Relaxed surfaces of Li3PS4 (Pmn21)

Miller indices refer to the conventional cell with roughly a = 7.7 Å, b = 6.5 Å, c = 6.1 Å. A slab's termination, or an adsorbate's site, needn't be the most stable one. Unless it was free, the lattice is the bulk crystal's, which may come from another functional.

A (110) slab (18 Li, 6 P and 24 S atoms), relaxed in r2SCAN+rVV10:
48
Lattice="6.1576 0 0 0 10.0919 0 0 0 27.9895" pbc="T T F"
S 0.652 9.674 7.038
S 3.729 6.849 7.498
Li 2.965 9.147 7.495
Li 6.016 7.561 7.762
S 0.678 2.686 8.226
Li 3.072 2.931 8.191
P 0.045 0.791 8.562
S 4.124 0.842 8.582
S 1.052 6.341 9.386
P 3.108 6.364 9.375
Li 0.038 4.262 9.941
S 3.774 4.487 9.864
S 0.687 0.079 10.396
Li 3.111 10.032 10.573
S 3.809 7.709 10.762
Li 0.113 7.785 11.074
Li 3.155 3.638 12.13
S 0.705 3.759 12.211
Li 0.059 1.445 12.314
S 3.802 1.243 12.492
Li 3.155 7.115 12.996
S 0.757 6.901 13.341
P 0.045 5.009 13.687
S 4.155 5.101 13.761
S 1.076 0.461 14.228
P 3.124 0.553 14.302
S 3.835 8.753 14.648
Li 0.076 8.539 14.994
S 0.723 4.319 15.497
Li 3.137 4.117 15.676
S 3.784 1.803 15.779
Li 0.077 1.925 15.86
Li 3.191 7.869 16.916
S 0.73 7.945 17.227
Li 0.033 5.622 17.417
S 3.765 5.483 17.593
Li 3.116 1.301 18.049
S 0.696 1.075 18.126
P 0.029 9.29 18.614
S 4.131 9.313 18.603
S 1.045 4.72 19.408
P 3.124 4.771 19.427
Li 6.151 2.631 19.799
S 3.757 2.876 19.763
Li 2.937 8.093 20.227
Li 6.043 6.507 20.494
S 0.65 8.806 20.491
S 3.73 5.98 20.952

A (010) slab (12 Li, 4 P and 16 S atoms), relaxed in r2SCAN+rVV10:
32
Lattice="6.1576 0 0 0 7.6827 0 0 0 24.9024" pbc="T T F"
S 3.692 2.158 6.927
S 3.692 5.524 6.927
Li 6.007 1.96 7.418
Li 6.007 5.722 7.418
P 3.125 3.841 7.924
S 1.061 3.841 8.029
Li 3.191 0 8.18
S 0.722 0 8.459
S 3.863 3.841 9.858
Li 0.13 3.841 10.232
P 0.041 0 10.399
S 4.151 0 10.432
Li 3.138 2.006 11.205
Li 3.138 5.677 11.205
S 0.731 1.672 11.359
S 0.731 6.011 11.359
S 3.809 2.169 13.543
S 3.809 5.513 13.543
Li 0.059 1.835 13.698
Li 0.059 5.847 13.698
S 1.073 3.841 14.471
P 3.12 3.841 14.503
Li 3.208 0 14.671
S 0.784 0 15.044
S 3.801 3.841 16.443
Li 0.112 3.841 16.723
S 4.139 0 16.873
P 0.046 0 16.978
Li 2.928 1.881 17.484
Li 2.928 5.802 17.484
S 0.613 1.683 17.975
S 0.613 6 17.975

A (120) slab (24 Li, 8 P and 32 S atoms), relaxed in r2SCAN+rVV10:
64
Lattice="6.1576 0 0 0 16.7009 0 0 0 26.9389" pbc="T T F"
S 3.734 4.055 6.967
Li 6.026 4.653 7.361
S 0.664 6.893 7.38
Li 2.973 6.227 7.688
S 3.673 1.019 8.381
S 1.051 3.046 8.602
P 3.118 2.964 8.571
Li 6.003 1.075 8.844
P 0.063 7.581 9.199
S 4.142 7.616 9.263
S 0.697 9.49 9.442
Li 3.086 9.739 9.402
S 3.683 13.849 9.996
S 3.836 3.81 10.32
Li 5.999 14.182 10.442
Li 3.168 16.293 10.376
Li 0.127 3.924 10.642
S 0.704 16.39 10.581
S 0.72 6.36 10.736
Li 3.146 6.087 10.833
S 3.839 10.816 11.396
Li 0.092 10.475 11.564
P 3.129 12.736 11.605
S 1.078 12.631 11.662
Li 3.147 2.65 12.295
P 0.036 0.464 12.365
S 4.148 0.498 12.414
S 0.739 2.375 12.563
S 3.804 6.816 13.05
Li 0.064 7.088 12.962
Li 3.212 9.291 13.254
S 3.85 13.503 13.369
S 0.771 9.296 13.57
Li 0.133 13.508 13.685
S 0.725 15.984 13.889
Li 3.142 15.711 13.977
S 3.818 3.723 14.376
S 1.069 5.6 14.525
Li 0.069 3.448 14.643
P 3.115 5.635 14.574
P 0.05 10.063 15.334
S 4.156 10.168 15.276
Li 3.171 12.324 15.374
S 0.761 11.983 15.543
Li 0.067 0.011 16.106
S 3.799 16.439 16.203
Li 3.206 2.174 16.297
S 3.783 6.409 16.358
Li 2.92 8.617 16.497
S 0.757 2.289 16.619
Li 0.089 6.507 16.563
S 0.604 8.95 16.943
Li 0.007 13.06 17.537
S 3.776 13.31 17.497
S 1.063 15.183 17.676
P 3.141 15.218 17.74
Li 2.924 5.023 18.095
S 4.13 3.052 18.337
P 0.039 3.134 18.368
S 0.594 5.08 18.558
Li 6.052 16.572 19.251
Li 2.947 1.445 19.578
S 3.743 15.906 19.559
S 0.655 2.043 19.972

A (230) slab (36 Li, 12 P and 48 S atoms), relaxed in r2SCAN+rVV10 with the first 48 atoms held:
96
Lattice="6.1576 0 0 0 26.5049 0 0 0 27.194" pbc="T T F"
P 0.012 17.181 10.839
S 0.689 19.116 10.842
Li 0.013 23.859 10.824
Li 0.013 10.515 10.876
S 4.12 17.207 10.884
S 3.767 23.565 10.898
Li 3.158 26.026 10.858
S 0.7 26.141 11.059
S 3.779 13.617 12.341
Li 3.092 2.737 12.525
Li 0.079 13.731 12.543
S 0.689 16.192 12.503
S 1.041 22.551 12.516
Li 3.092 15.898 12.577
S 3.767 20.641 12.558
P 3.091 22.577 12.562
P 0.012 0.588 12.735
S 0.689 2.523 12.739
Li 0.013 7.266 12.72
S 4.12 0.614 12.781
S 3.767 6.973 12.795
Li 3.158 9.434 12.754
Li 0.013 20.427 12.772
S 0.7 9.548 12.956
S 3.779 23.529 14.238
S 1.041 5.958 14.413
Li 3.092 12.65 14.422
Li 0.079 23.643 14.44
S 0.689 26.104 14.399
S 3.767 4.048 14.455
P 3.091 5.984 14.459
Li 3.092 25.811 14.474
P 0.012 10.5 14.632
S 0.689 12.435 14.636
Li 0.013 17.178 14.617
Li 0.013 3.834 14.669
S 4.12 10.526 14.678
S 3.767 16.885 14.691
Li 3.158 19.346 14.651
S 0.7 19.46 14.853
S 3.779 6.936 16.135
Li 0.079 7.05 16.336
S 0.689 9.511 16.296
S 1.041 15.87 16.31
Li 3.092 22.562 16.318
Li 3.092 9.218 16.37
S 3.767 13.96 16.352
P 3.091 15.896 16.355
S 3.699 3.591 7.031
S 0.623 6.45 7.149
Li 5.989 4.224 7.339
Li 2.928 5.817 7.517
S 3.632 0.71 8.723
P 3.077 2.668 8.736
S 1.012 2.764 8.744
Li 3.016 9.452 8.841
P 0.014 7.327 8.884
S 4.094 7.344 8.944
S 0.631 9.256 8.899
S 3.718 13.509 8.945
S 0.628 16.31 9.096
Li 5.939 0.869 9.243
Li 6.026 14.083 9.242
Li 2.952 15.746 9.393
S 3.79 3.669 10.402
S 0.676 6.295 10.553
Li 0.086 3.868 10.672
Li 3.103 5.996 10.674
S 3.763 10.699 10.729
S 1.039 12.622 10.651
P 3.094 12.632 10.674
Li 3.052 19.322 10.728
Li 0.024 0.576 16.52
Li 3.165 2.704 16.522
Li 6.131 13.755 16.466
P 0.015 20.444 16.52
S 4.118 20.454 16.543
S 0.685 22.378 16.465
S 3.755 0.277 16.641
S 0.711 2.903 16.792
Li 6.031 17.33 17.801
Li 2.86 5.703 17.951
Li 2.948 18.993 17.952
S 3.706 16.767 18.098
S 0.64 19.568 18.249
S 3.709 23.821 18.295
S 1.015 25.733 18.25
P 3.093 25.749 18.31
Li 6.095 23.625 18.353
S 4.091 3.808 18.45
P 6.156 3.904 18.458
S 0.553 5.861 18.471
Li 6.007 0.755 19.677
Li 2.91 2.347 19.855
S 3.702 0.122 20.045
S 0.62 2.981 20.163
